Relaxed structures from a DFT study of the reaction SiH2* → SiH* + H* (decomposition of an adsorbed fragment; the group's H moves to a surface Si atom that is two bonds from its site) bridging the two atoms of one dimer (Si and Si) on otherwise clean Si(001)-2×1, with one P atom just under the site

They can include metastable forms and reference structures, such as a clean host or a free molecule. Learned potentials proposed many of the starting structures, and made any amorphous part.

A slab (H34PSi112, net moment 1 μB), relaxed in r2SCAN+rVV10 with the first 64 atoms held:
147
Lattice="15.3748 0 0 0 15.3748 0 0 0 25" pbc="T T F"
H 1.922 0.789 6
H 5.766 0.789 6
H 9.609 0.789 6
H 13.453 0.789 6
H 1.922 3.055 6
H 5.766 3.055 6
H 9.609 3.055 6
H 13.453 3.055 6
H 1.922 4.633 6
H 5.766 4.633 6
H 9.609 4.633 6
H 13.453 4.633 6
H 1.922 6.899 6
H 5.766 6.899 6
H 9.609 6.899 6
H 13.453 6.899 6
H 1.922 8.476 6
H 5.766 8.476 6
H 9.609 8.476 6
H 13.453 8.476 6
H 1.922 10.742 6
H 5.766 10.742 6
H 9.609 10.742 6
H 13.453 10.742 6
H 1.922 12.32 6
H 5.766 12.32 6
H 9.609 12.32 6
H 13.453 12.32 6
H 1.922 14.586 6
H 5.766 14.586 6
H 9.609 14.586 6
H 13.453 14.586 6
Si 1.922 1.922 6.968
Si 5.766 1.922 6.968
Si 9.609 1.922 6.968
Si 13.453 1.922 6.968
Si 1.922 5.766 6.968
Si 5.766 5.766 6.968
Si 9.609 5.766 6.968
Si 13.453 5.766 6.968
Si 1.922 9.609 6.968
Si 5.766 9.609 6.968
Si 9.609 9.609 6.968
Si 13.453 9.609 6.968
Si 1.922 13.453 6.968
Si 5.766 13.453 6.968
Si 9.609 13.453 6.968
Si 13.453 13.453 6.968
Si 0 1.922 8.327
Si 3.844 1.922 8.327
Si 7.687 1.922 8.327
Si 11.531 1.922 8.327
Si 0 5.766 8.327
Si 3.844 5.766 8.327
Si 7.687 5.766 8.327
Si 11.531 5.766 8.327
Si 0 9.609 8.327
Si 3.844 9.609 8.327
Si 7.687 9.609 8.327
Si 11.531 9.609 8.327
Si 0 13.453 8.327
Si 3.844 13.453 8.327
Si 7.687 13.453 8.327
Si 11.531 13.453 8.327
Si 3.899 0.002 9.675
Si 7.673 0.001 9.686
Si 11.584 -0.001 9.692
Si 15.349 0 9.689
Si 3.864 3.848 9.687
Si 7.629 3.842 9.671
Si 11.553 3.844 9.681
Si 15.32 3.843 9.68
Si 3.903 7.683 9.679
Si 7.674 7.687 9.681
Si 11.575 7.684 9.697
Si 15.355 7.686 9.688
Si 3.861 11.532 9.685
Si 7.638 11.531 9.684
Si 11.557 11.533 9.68
Si 15.311 11.532 9.681
Si 1.948 0.002 10.937
Si 1.898 3.849 10.945
Si 9.578 3.836 10.927
Si 1.954 7.691 10.942
Si 1.89 11.533 10.94
Si 9.598 11.522 10.938
Si 9.616 7.7 10.975
Si 9.631 15.364 10.965
Si 5.786 0.004 11.122
Si 5.754 3.836 11.137
Si 13.433 3.836 11.133
Si 5.796 7.702 11.128
Si 13.474 7.691 11.142
Si 5.744 11.534 11.131
Si 13.429 11.531 11.142
Si 13.472 15.371 11.153
Si 1.924 1.923 12.264
Si 9.602 1.927 12.271
Si 9.6 5.747 12.264
Si 1.956 5.772 12.272
Si 1.92 9.612 12.269
Si 9.607 9.627 12.289
Si 9.632 13.429 12.275
Si 1.919 13.456 12.266
Si 5.76 1.915 12.54
Si 5.799 5.771 12.529
Si 13.469 5.756 12.531
Si 5.761 9.616 12.537
Si 5.752 13.464 12.527
Si 13.454 1.926 12.557
Si 13.443 9.61 12.552
Si 13.44 13.449 12.563
P 7.834 5.738 13.721
Si 3.739 1.812 13.796
Si 11.419 1.82 13.811
Si 0.114 2.028 13.803
Si 7.773 2.083 13.795
Si 0.126 5.66 13.802
Si 11.436 5.806 13.793
Si 3.779 5.88 13.828
Si 3.741 9.502 13.796
Si 7.79 9.584 13.765
Si 11.41 9.574 13.795
Si 0.102 9.715 13.801
Si 0.103 13.345 13.802
Si 7.782 13.423 13.761
Si 11.407 13.493 13.813
Si 3.736 13.566 13.795
Si 8.695 0.067 14.531
Si 2.875 3.847 14.535
Si 10.507 3.832 14.538
Si 0.999 7.692 14.538
Si 2.86 11.532 14.531
Si 0.998 15.37 14.534
Si 10.8 11.524 14.939
Si 8.329 7.64 14.963
Si 10.788 7.683 15.037
Si 8.415 11.506 15.011
Si 8.232 3.958 15.226
Si 10.903 15.359 15.215
Si 3.223 0.001 15.263
Si 0.652 3.844 15.257
Si 3.227 7.7 15.273
Si 0.637 11.53 15.254
H 7.861 11.548 16.392
Si 9.473 7.781 17.007
H 9.527 6.279 17.228
